Relaxed structures: Fm-3m Li3Sb(100) on Fm-3m MgO(100)

2 cells of Li3Sb(100) on 5 of MgO(100), with [010] along [01-3]; the film is strained by +1.4% and +1.4% in the plane and −1.3% along its normal. The learned potential PET-MAD placed the film on the substrate, for up to three pairs of terminations. DFT then relaxed up to 6 Å on each side of the interface, with the rest of the substrate held and the rest of the film rigid, and the same atoms of each slab alone.

The strained slab of Fm-3m Li3Sb(100) alone (42 Li and 14 Sb atoms), relaxed in r2SCAN+rVV10:
56
Lattice="2.9591 5.9181 0 -5.9181 2.9591 0 0 0 35.84" pbc="T T F"
Li -1.881 4.876 6.927
Li -3.878 1.993 6.971
Li 1.45 3.769 6.973
Sb -4.176 4.333 8.099
Sb 0.28 5.819 8.098
Li -1.04 2.355 8.405
Li -0.326 0.21 9.626
Li -1.949 5.082 9.743
Li -3.49 2.038 9.79
Li 1.107 3.572 9.79
Sb -1.164 2.722 11.333
Li -4.195 4.292 11.413
Li 0.325 5.795 11.417
Sb -2.655 7.193 11.484
Li -0.439 0.547 13.003
Li -3.398 2.026 13.003
Li 1.041 3.506 13.003
Li -1.919 4.986 13.003
Li -1.179 2.766 14.614
Sb -4.138 4.246 14.614
Sb 0.301 5.725 14.614
Li -2.658 7.205 14.614
Li -0.439 0.547 16.224
Li -3.398 2.026 16.224
Li 1.041 3.506 16.224
Li -1.919 4.986 16.224
Sb -1.179 2.766 17.835
Li -4.138 4.246 17.835
Li 0.301 5.725 17.835
Sb -2.658 7.205 17.835
Li -0.439 0.547 19.445
Li -3.398 2.026 19.445
Li 1.041 3.506 19.445
Li -1.919 4.986 19.445
Li -1.179 2.766 21.056
Sb -4.138 4.246 21.056
Sb 0.301 5.725 21.056
Li -2.658 7.205 21.056
Li -0.439 0.547 22.666
Li -3.398 2.026 22.666
Li 1.041 3.506 22.666
Li -1.919 4.986 22.666
Sb -1.179 2.766 24.23
Sb -2.659 7.205 24.23
Li -4.137 4.244 24.259
Li 0.302 5.724 24.259
Li -3.396 2.029 25.811
Li 1.043 3.508 25.811
Li -0.433 0.543 25.858
Li -1.913 4.982 25.858
Li -1.174 2.75 27.179
Li -2.654 7.189 27.179
Sb -4.133 4.256 27.488
Sb 0.305 5.735 27.488
Li -3.401 2.035 28.848
Li 1.037 3.515 28.848
